Relaxed structures: Cmcm CaSO4(001) on I-42d CuGaS2(101)

4 cells of CaSO4(001) on 3 of CuGaS2(101), with [010] along [11-1]; the film is strained by +4.7% and +3.8% in the plane and −1.4% along its normal. The learned potential PET-MAD placed the film on the substrate, for up to three pairs of terminations. DFT then relaxed up to 6 Å on each side of the interface, with the rest of the substrate held and the rest of the film rigid, and the same atoms of each slab alone.

The interface (24 Ca, 30 Cu, 30 Ga, 96 O and 84 S atoms), relaxed in r2SCAN+rVV10:
264
Lattice="-2.6528 5.8653 0 -13.2638 -5.8653 0 0 0 57.6" pbc="T T F"
S -12.258 1.563 6.988
S -6.952 1.563 6.988
S -1.647 1.563 6.988
Cu -13.337 -5.598 7.542
Cu -10.684 0.267 7.542
Cu -5.378 0.267 7.542
Cu -13.569 -3.011 8.194
Cu -8.263 -3.011 8.194
Cu -5.611 2.854 8.194
S -14.495 -0.915 8.494
S -9.19 -0.915 8.494
S -3.884 -0.915 8.494
Ga -13.179 0.956 8.945
Ga -7.873 0.956 8.945
Ga -2.568 0.956 8.945
S -11.903 -3.18 9.65
S -9.251 2.685 9.65
S -3.945 2.685 9.65
Ga -10.619 -1.379 10.24
Ga -5.313 -1.379 10.24
Ga -2.66 4.486 10.24
S -11.946 0.38 10.824
S -6.64 0.38 10.824
S -1.335 0.38 10.824
Cu -13.263 -3.727 11.402
Cu -10.61 2.138 11.402
Cu -5.305 2.138 11.402
S -14.588 -1.967 12.001
S -9.282 -1.967 12.001
S -6.629 3.899 12.001
Cu -13.264 -0.2 12.592
Cu -7.958 -0.2 12.592
Cu -2.653 -0.2 12.592
S -11.937 -4.301 13.182
S -9.285 1.565 13.182
S -3.979 1.565 13.182
Ga -10.611 -2.533 13.775
Ga -7.958 3.332 13.775
Ga -2.653 3.332 13.775
S -11.94 -0.767 14.367
S -6.634 -0.767 14.367
S -3.982 5.098 14.367
Ga -13.264 -4.866 14.958
Ga -10.611 0.999 14.958
Ga -5.306 0.999 14.958
S -9.285 -3.099 15.552
S -6.632 2.767 15.552
S -1.326 2.767 15.552
Cu -13.264 -1.333 16.141
Cu -7.958 -1.333 16.141
Cu -5.306 4.532 16.141
S -14.588 0.433 16.733
S -9.282 0.433 16.733
S -3.977 0.433 16.733
Cu -10.611 -3.666 17.324
Cu -7.958 2.199 17.324
Cu -2.653 2.199 17.324
S -11.937 -1.901 17.914
S -6.632 -1.901 17.914
S -3.979 3.964 17.914
Ga -10.611 -0.134 18.507
Ga -5.306 -0.134 18.507
Ga -2.653 5.732 18.507
S -11.94 1.633 19.099
S -6.634 1.633 19.099
S -1.329 1.633 19.099
Ga -13.264 -2.466 19.69
Ga -7.958 -2.466 19.69
Ga -5.306 3.399 19.69
S -14.59 -0.699 20.284
S -9.285 -0.699 20.284
S -3.979 -0.699 20.284
Cu -13.264 1.066 20.873
Cu -7.958 1.066 20.873
Cu -2.653 1.066 20.873
S -11.935 -3.033 21.465
S -9.282 2.832 21.465
S -3.977 2.832 21.465
Cu -10.611 -1.267 22.056
Cu -5.306 -1.267 22.056
Cu -2.653 4.599 22.056
S -11.937 0.499 22.645
S -6.632 0.499 22.645
S -1.326 0.499 22.645
Ga -13.264 -3.599 23.239
Ga -10.611 2.266 23.239
Ga -5.306 2.266 23.239
S -14.593 -1.833 23.831
S -9.287 -1.833 23.831
S -6.634 4.032 23.831
Ga -13.263 -0.07 24.419
Ga -7.944 -0.074 24.421
Ga -2.648 -0.065 24.413
S -11.936 -4.172 25.013
S -9.273 1.7 25.007
S -3.964 1.696 25.014
Cu -10.59 -2.423 25.627
Cu -7.947 3.467 25.637
Cu -2.64 3.472 25.641
S -11.933 -0.653 26.172
S -6.644 -0.63 26.212
S -4.002 5.24 26.185
Cu -13.228 -4.785 26.788
Cu -10.587 1.096 26.782
Cu -5.198 1.05 26.831
S -6.449 2.93 27.278
S -14.546 -3.005 27.393
S -9.293 -3.048 27.408
Ga -13.263 -1.192 27.961
Ga -8.028 -1.209 27.977
Ga -2.681 -1.023 28.023
Ga -8.243 2.429 28.443
S -14.666 0.464 28.606
S -9.334 0.53 28.597
S -4.017 0.673 28.758
Ga -10.757 -3.632 29.076
Ga -2.749 2.529 29.092
S -6.533 -1.811 29.541
S -11.809 -1.729 29.605
S -3.906 4.342 29.652
O -10.113 -4.427 30.878
O -1.863 2.213 30.902
O -6.531 3.625 31.116
O -8.561 -0.766 31.209
O -12.251 -4.031 32.03
O -14.775 -1.525 32.093
Ca -0.824 0.11 32.117
O -8.027 1.462 32.09
S -10.791 -4.012 32.171
Ca -7.349 -2.558 32.216
S -4.093 -1.326 32.241
Ca -12.032 -1.033 32.243
O -3.259 -0.103 32.168
Ca -5.579 1.683 32.236
S -2.145 3.008 32.175
O -5.516 -0.877 32.333
S -8.804 0.204 32.277
O -10.236 0.601 32.345
O -3.592 3.167 32.383
O -10.302 -2.672 32.519
O -13.019 0.862 33.198
O -1.548 2.19 33.25
O -8.365 -0.474 33.525
O -6.39 3.749 33.459
O -7.337 -2.976 34.476
O -12.08 -1.471 34.488
O -0.74 -0.094 34.462
O -5.378 1.38 34.483
O -12.389 -3.621 35.602
O -10.212 -2.629 35.595
S -11.661 -2.331 35.63
O -14.804 -1.156 35.643
Ca -12.944 0.567 35.622
O -10.415 0.779 35.635
S -9.645 2.039 35.65
Ca -1.66 1.961 35.628
Ca -8.269 -0.964 35.691
O -5.705 -0.729 35.679
O -3.533 0.298 35.659
S -4.988 0.562 35.661
O -8.201 1.728 35.673
Ca -6.296 3.419 35.68
O -3.701 3.666 35.666
S -2.998 4.968 35.651
O -7.368 -3.001 36.829
O -12.01 -1.535 36.829
O -0.736 -0.069 36.829
O -5.378 1.398 36.829
O -8.437 -0.598 37.923
O -13.08 0.868 37.923
O -1.805 2.334 37.923
O -6.448 3.801 37.923
S -10.797 -4.168 39.095
O -12.248 -3.881 39.095
O -10.044 -2.893 39.095
Ca -7.506 -2.646 39.096
O -14.686 -1.427 39.095
Ca -12.149 -1.18 39.096
S -4.165 -1.235 39.095
O -5.617 -0.948 39.095
O -3.412 0.039 39.095
S -8.807 0.231 39.095
Ca -0.874 0.287 39.096
O -10.259 0.518 39.095
O -8.054 1.505 39.095
Ca -5.517 1.753 39.096
S -2.175 3.164 39.095
O -3.627 3.45 39.095
O -8.439 -0.599 40.267
O -13.081 0.867 40.267
O -1.807 2.333 40.267
O -6.449 3.8 40.267
O -7.369 -3 41.363
O -12.012 -1.534 41.363
O -0.737 -0.068 41.363
O -5.38 1.399 41.363
O -12.388 -3.639 42.535
O -10.188 -2.644 42.533
S -11.64 -2.364 42.534
O -14.83 -1.177 42.533
Ca -8.301 -0.95 42.534
O -5.756 -0.707 42.535
O -3.556 0.289 42.533
Ca -12.943 0.517 42.534
S -5.008 0.569 42.534
O -10.399 0.76 42.535
O -8.198 1.755 42.533
S -9.65 2.035 42.534
Ca -1.669 1.983 42.534
Ca -6.311 3.45 42.534
O -3.767 3.692 42.535
S -3.018 4.968 42.534
O -7.368 -3.001 43.706
O -12.01 -1.535 43.706
O -0.736 -0.069 43.706
O -5.378 1.398 43.706
O -8.437 -0.598 44.8
O -13.08 0.868 44.8
O -1.805 2.334 44.8
O -6.448 3.801 44.8
S -10.803 -4.165 45.973
O -12.252 -3.872 45.971
O -10.061 -2.887 45.972
Ca -7.512 -2.65 45.978
O -14.703 -1.421 45.972
Ca -12.155 -1.183 45.978
S -4.171 -1.232 45.973
O -5.62 -0.939 45.971
O -3.429 0.046 45.972
S -8.813 0.235 45.973
Ca -0.88 0.283 45.978
O -10.262 0.527 45.971
O -8.072 1.512 45.972
Ca -5.523 1.749 45.978
S -2.181 3.167 45.973
O -3.63 3.459 45.971
O -8.441 -0.591 47.155
O -13.083 0.875 47.155
O -1.809 2.341 47.155
O -6.451 3.808 47.155
O -7.382 -2.988 48.235
O -12.024 -1.522 48.235
O -0.75 -0.056 48.235
O -5.393 1.411 48.235
Ca -8.289 -0.969 49.389
Ca -12.931 0.498 49.389
Ca -1.657 1.964 49.389
Ca -6.3 3.43 49.389
O -12.404 -3.579 49.5
O -10.222 -2.591 49.505
S -11.678 -2.28 49.483
O -14.864 -1.125 49.505
O -5.772 -0.646 49.5
O -3.59 0.341 49.505
S -5.046 0.653 49.483
O -10.415 0.82 49.5
O -8.232 1.808 49.505
S -9.688 2.119 49.483
O -3.783 3.753 49.5
S -3.057 5.052 49.483
O -7.432 -2.873 50.595
O -12.075 -1.407 50.595
O -0.8 0.06 50.595
O -5.443 1.526 50.595

The strained slab of Cmcm CaSO4(001) alone (24 Ca, 96 O and 24 S atoms), relaxed in r2SCAN+rVV10:
144
Lattice="-2.6528 5.8653 0 -13.2638 -5.8653 0 0 0 33.6" pbc="T T F"
O -8.401 -0.761 7.022
O -13.002 0.726 7.024
O -1.769 2.171 7.023
O -6.37 3.659 7.024
S -10.791 -4.29 8.137
O -12.256 -4.042 8.119
O -10.121 -2.957 8.117
O -14.602 -1.542 8.123
S -4.159 -1.357 8.137
O -5.624 -1.109 8.118
O -3.488 -0.024 8.117
S -8.752 0.129 8.136
O -10.197 0.508 8.112
O -7.969 1.39 8.122
S -2.121 3.061 8.136
O -3.565 3.44 8.111
Ca -7.564 -2.674 8.225
Ca -12.126 -1.171 8.225
Ca -0.931 0.258 8.225
Ca -5.493 1.761 8.225
O -8.455 -0.652 9.381
O -13.058 0.834 9.382
O -1.823 2.28 9.382
O -6.426 3.766 9.382
O -7.382 -3.018 10.464
O -12.021 -1.55 10.464
O -0.75 -0.085 10.464
O -5.389 1.382 10.464
O -12.382 -3.661 11.639
O -10.194 -2.67 11.641
S -11.644 -2.38 11.641
O -14.843 -1.211 11.639
Ca -8.304 -0.962 11.638
O -5.75 -0.728 11.639
O -3.562 0.263 11.641
Ca -12.957 0.501 11.638
S -5.011 0.553 11.642
O -10.402 0.738 11.641
O -8.211 1.722 11.638
S -9.66 2.016 11.641
Ca -1.672 1.971 11.638
Ca -6.325 3.433 11.638
O -3.771 3.671 11.641
S -3.029 4.949 11.641
O -7.38 -3.018 12.816
O -12.022 -1.552 12.816
O -0.748 -0.086 12.816
O -5.39 1.381 12.816
O -8.449 -0.615 13.91
O -13.092 0.851 13.91
O -1.817 2.318 13.91
O -6.46 3.784 13.91
S -10.809 -4.185 15.082
O -12.26 -3.898 15.082
O -10.056 -2.91 15.082
Ca -7.518 -2.663 15.083
O -14.698 -1.444 15.082
S -4.177 -1.252 15.082
Ca -12.161 -1.196 15.083
O -5.628 -0.965 15.082
O -3.424 0.022 15.082
S -8.819 0.214 15.082
Ca -0.886 0.27 15.083
O -10.271 0.501 15.082
O -8.066 1.489 15.082
Ca -5.529 1.736 15.083
S -2.187 3.147 15.082
O -3.639 3.434 15.082
O -8.451 -0.616 16.255
O -13.093 0.85 16.255
O -1.819 2.317 16.255
O -6.461 3.783 16.255
O -7.381 -3.017 17.35
O -12.024 -1.551 17.35
O -0.749 -0.084 17.35
O -5.392 1.382 17.35
O -12.4 -3.656 18.522
O -10.199 -2.661 18.52
S -11.652 -2.381 18.521
O -14.842 -1.194 18.52
Ca -8.313 -0.966 18.521
O -5.768 -0.724 18.522
O -3.567 0.272 18.52
Ca -12.955 0.5 18.521
S -5.02 0.552 18.521
O -10.411 0.743 18.522
O -8.21 1.738 18.52
S -9.662 2.018 18.521
Ca -1.681 1.966 18.521
Ca -6.323 3.433 18.521
O -3.779 3.675 18.522
S -3.03 4.951 18.521
O -7.38 -3.018 19.693
O -12.022 -1.552 19.693
O -0.748 -0.086 19.693
O -5.39 1.381 19.693
O -8.449 -0.615 20.787
O -13.092 0.851 20.787
O -1.817 2.318 20.787
O -6.46 3.784 20.787
S -10.815 -4.181 21.96
O -12.264 -3.889 21.958
O -10.073 -2.904 21.959
Ca -7.524 -2.667 21.965
O -14.715 -1.437 21.959
Ca -12.167 -1.2 21.965
S -4.183 -1.249 21.96
O -5.632 -0.956 21.958
O -3.441 0.029 21.959
S -8.825 0.218 21.96
Ca -0.892 0.266 21.965
O -10.274 0.51 21.958
O -8.083 1.495 21.959
Ca -5.535 1.732 21.965
S -2.193 3.15 21.96
O -3.642 3.442 21.958
O -8.453 -0.608 23.142
O -13.095 0.858 23.142
O -1.821 2.324 23.142
O -6.463 3.791 23.142
O -7.394 -3.005 24.222
O -12.036 -1.539 24.222
O -0.762 -0.072 24.222
O -5.404 1.394 24.222
Ca -8.301 -0.986 25.376
Ca -12.943 0.481 25.376
Ca -1.669 1.947 25.376
Ca -6.311 3.413 25.376
O -12.416 -3.596 25.487
O -10.234 -2.608 25.492
S -11.69 -2.296 25.47
O -14.876 -1.142 25.492
O -5.784 -0.663 25.487
O -3.602 0.324 25.492
S -5.058 0.636 25.47
O -10.426 0.803 25.487
O -8.244 1.791 25.492
S -9.7 2.103 25.47
O -3.794 3.736 25.487
S -3.068 5.035 25.47
O -7.444 -2.89 26.582
O -12.087 -1.423 26.582
O -0.812 0.043 26.582
O -5.455 1.509 26.582

The interface (24 Ca, 30 Cu, 30 Ga, 96 O and 84 S atoms), relaxed in r2SCAN+rVV10:
264
Lattice="-2.6528 5.8653 0 -13.2638 -5.8653 0 0 0 57.6" pbc="T T F"
S -14.59 -0.834 6.944
S -9.284 -0.834 6.944
S -3.979 -0.834 6.944
S -11.998 -3.13 7.932
S -9.345 2.735 7.932
S -4.04 2.735 7.932
Ga -13.644 0.771 8.07
Ga -8.339 0.771 8.07
Ga -3.034 0.771 8.07
Ga -10.619 -1.472 8.624
Ga -5.313 -1.472 8.624
Ga -2.661 4.394 8.624
S -11.863 0.371 9.353
S -6.557 0.371 9.353
S -1.252 0.371 9.353
Cu -13.165 -3.69 9.813
Cu -10.512 2.175 9.813
Cu -5.207 2.175 9.813
S -14.603 -1.992 10.454
S -9.297 -1.992 10.454
S -6.644 3.873 10.454
Cu -13.297 -0.219 11.035
Cu -7.991 -0.219 11.035
Cu -2.686 -0.22 11.035
S -11.937 -4.296 11.647
S -9.284 1.569 11.647
S -3.979 1.569 11.647
Ga -10.611 -2.533 12.236
Ga -7.958 3.332 12.236
Ga -2.653 3.332 12.236
S -11.94 -0.767 12.828
S -6.634 -0.767 12.828
S -3.982 5.098 12.828
Ga -13.264 -4.866 13.419
Ga -10.611 0.999 13.419
Ga -5.306 0.999 13.419
S -9.285 -3.099 14.013
S -6.632 2.767 14.013
S -1.326 2.767 14.013
Cu -13.264 -1.333 14.602
Cu -7.958 -1.333 14.602
Cu -5.306 4.532 14.602
S -14.588 0.433 15.194
S -9.282 0.433 15.194
S -3.977 0.433 15.194
Cu -10.611 -3.666 15.785
Cu -7.958 2.199 15.785
Cu -2.653 2.199 15.785
S -11.937 -1.901 16.375
S -6.632 -1.901 16.375
S -3.979 3.964 16.375
Ga -10.611 -0.134 16.968
Ga -5.306 -0.134 16.968
Ga -2.653 5.732 16.968
S -11.94 1.633 17.56
S -6.634 1.633 17.56
S -1.329 1.633 17.56
Ga -13.264 -2.466 18.151
Ga -7.958 -2.466 18.151
Ga -5.306 3.399 18.151
S -14.59 -0.699 18.745
S -9.285 -0.699 18.745
S -3.979 -0.699 18.745
Cu -13.264 1.066 19.334
Cu -7.958 1.066 19.334
Cu -2.653 1.066 19.334
S -11.935 -3.033 19.926
S -9.282 2.832 19.926
S -3.977 2.832 19.926
Cu -10.611 -1.267 20.517
Cu -5.306 -1.267 20.517
Cu -2.653 4.599 20.517
S -11.937 0.499 21.106
S -6.632 0.499 21.106
S -1.326 0.499 21.106
Ga -13.264 -3.599 21.7
Ga -10.611 2.266 21.7
Ga -5.306 2.266 21.7
S -14.593 -1.833 22.292
S -9.287 -1.833 22.292
S -6.634 4.032 22.292
Ga -13.264 -0.067 22.883
Ga -7.958 -0.067 22.883
Ga -2.653 -0.067 22.883
S -11.937 -4.165 23.477
S -9.285 1.701 23.477
S -3.979 1.701 23.477
Cu -10.611 -2.4 24.066
Cu -7.958 3.466 24.066
Cu -2.653 3.466 24.066
S -11.931 -0.633 24.643
S -3.984 5.226 24.645
S -6.617 -0.628 24.663
Cu -13.257 -4.761 25.231
Cu -10.607 1.127 25.25
Cu -5.272 1.125 25.286
S -9.268 -2.967 25.829
S -6.616 2.907 25.814
S -1.325 2.855 25.816
Ga -13.268 -1.253 26.391
Ga -7.943 -1.21 26.439
Ga -5.318 4.679 26.417
S -14.575 0.533 26.975
S -9.214 0.611 26.98
S -3.982 0.569 27.099
Ga -10.556 -3.595 27.626
Ga -7.893 2.398 27.643
Ga -2.563 2.318 27.671
S -11.864 -1.773 28.114
S -3.864 4.174 28.135
S -6.62 -1.708 28.258
Cu -10.869 0.242 28.35
Cu -0.188 0.307 28.552
Cu -5.518 0.314 28.727
Cu -5.294 2.979 29.144
Cu -7.791 -3.178 29.346
Cu -13.051 -2.95 29.52
S -12.26 1.517 29.503
S -1.553 1.706 29.579
S -6.977 1.804 29.589
O -4.85 -0.023 31.123
O -2.777 4.506 31.126
O -11.697 -2.822 31.152
O -9.584 1.664 31.161
O -11.035 -0.704 32.202
O -2.034 -0.299 32.246
O -4.518 2.176 32.16
O -13.141 -5.109 32.331
O -6.451 -2.115 32.338
S -11.898 -1.899 32.305
Ca -8.586 -0.37 32.345
S -5.178 0.844 32.279
Ca -13.332 1.109 32.288
Ca -2.017 2.496 32.295
Ca -6.539 3.915 32.285
S -3.226 5.306 32.277
O -8.671 -3.006 32.412
O -13.311 -1.459 32.357
O -6.634 1.089 32.422
S -9.886 2.492 32.354
O -11.529 -2.716 33.493
O -4.667 0.12 33.474
O -9.497 1.637 33.511
O -2.887 4.493 33.487
O -8.428 -0.728 34.573
O -13.057 0.764 34.561
O -1.793 2.172 34.564
O -6.423 3.619 34.562
O -13.215 -4.795 35.737
Ca -11.337 -3.084 35.749
O -8.781 -2.847 35.738
O -6.591 -1.861 35.726
S -8.041 -1.569 35.74
O -13.429 -1.365 35.713
O -11.236 -0.387 35.718
Ca -4.675 -0.179 35.747
S -12.686 -0.087 35.726
S -1.404 1.354 35.744
Ca -2.705 4.23 35.744
O -2.134 0.068 35.757
Ca -9.34 1.3 35.764
O -6.786 1.528 35.769
O -4.596 2.513 35.751
S -6.046 2.807 35.751
O -8.408 -0.745 36.919
O -13.051 0.722 36.919
O -1.776 2.188 36.919
O -6.419 3.654 36.919
O -11.467 -2.74 38.013
O -4.836 0.192 38.013
O -9.478 1.659 38.013
O -2.846 4.591 38.013
O -13.074 -5.036 39.185
O -8.647 -3.091 39.185
O -6.442 -2.103 39.185
S -11.837 -1.911 39.185
O -13.289 -1.624 39.185
O -11.084 -0.637 39.185
Ca -8.547 -0.389 39.186
O -2.015 -0.158 39.185
S -5.205 1.022 39.185
Ca -13.189 1.077 39.186
O -6.657 1.308 39.185
O -4.452 2.296 39.185
S -9.848 2.488 39.185
Ca -1.915 2.544 39.186
Ca -6.557 4.01 39.186
S -3.216 5.421 39.185
O -11.469 -2.741 40.357
O -4.837 0.191 40.357
O -9.48 1.658 40.357
O -2.848 4.59 40.357
O -8.41 -0.743 41.453
O -13.052 0.723 41.453
O -1.778 2.189 41.453
O -6.42 3.656 41.453
O -13.218 -4.786 42.622
Ca -11.331 -3.092 42.624
O -8.787 -2.849 42.625
O -6.586 -1.853 42.622
S -8.038 -1.573 42.624
O -13.429 -1.383 42.625
O -11.228 -0.387 42.622
Ca -4.699 -0.159 42.624
S -12.68 -0.107 42.624
O -2.155 0.084 42.625
Ca -9.341 1.307 42.624
S -1.406 1.359 42.624
O -6.797 1.55 42.625
O -4.596 2.546 42.622
S -6.048 2.826 42.624
Ca -2.709 4.24 42.624
O -8.408 -0.745 43.796
O -13.051 0.722 43.796
O -1.776 2.188 43.796
O -6.419 3.654 43.796
O -11.467 -2.74 44.89
O -4.836 0.192 44.89
O -9.478 1.659 44.89
O -2.846 4.591 44.89
O -13.091 -5.029 46.062
O -8.65 -3.082 46.061
O -6.459 -2.096 46.062
S -11.843 -1.908 46.062
O -13.292 -1.615 46.061
O -11.102 -0.63 46.062
Ca -8.553 -0.393 46.068
O -2.018 -0.149 46.061
S -5.212 1.025 46.062
Ca -13.195 1.074 46.068
O -6.66 1.317 46.061
O -4.47 2.303 46.062
S -9.854 2.491 46.062
Ca -1.921 2.54 46.068
Ca -6.563 4.006 46.068
S -3.222 5.424 46.062
O -11.471 -2.733 47.244
O -4.839 0.199 47.244
O -9.481 1.665 47.244
O -2.849 4.598 47.244
O -8.423 -0.731 48.325
O -13.065 0.735 48.325
O -1.791 2.201 48.325
O -6.433 3.668 48.325
Ca -11.319 -3.111 49.479
Ca -4.687 -0.178 49.479
Ca -9.33 1.288 49.479
Ca -2.698 4.221 49.479
O -13.252 -4.734 49.595
O -8.802 -2.788 49.589
O -6.62 -1.801 49.595
S -8.076 -1.489 49.572
O -13.445 -1.322 49.589
O -11.263 -0.334 49.595
S -12.719 -0.023 49.572
O -2.17 0.144 49.589
S -1.444 1.444 49.572
O -6.813 1.611 49.589
O -4.631 2.598 49.595
S -6.087 2.91 49.572
O -8.473 -0.616 50.684
O -13.115 0.85 50.684
O -1.841 2.317 50.684
O -6.483 3.783 50.684
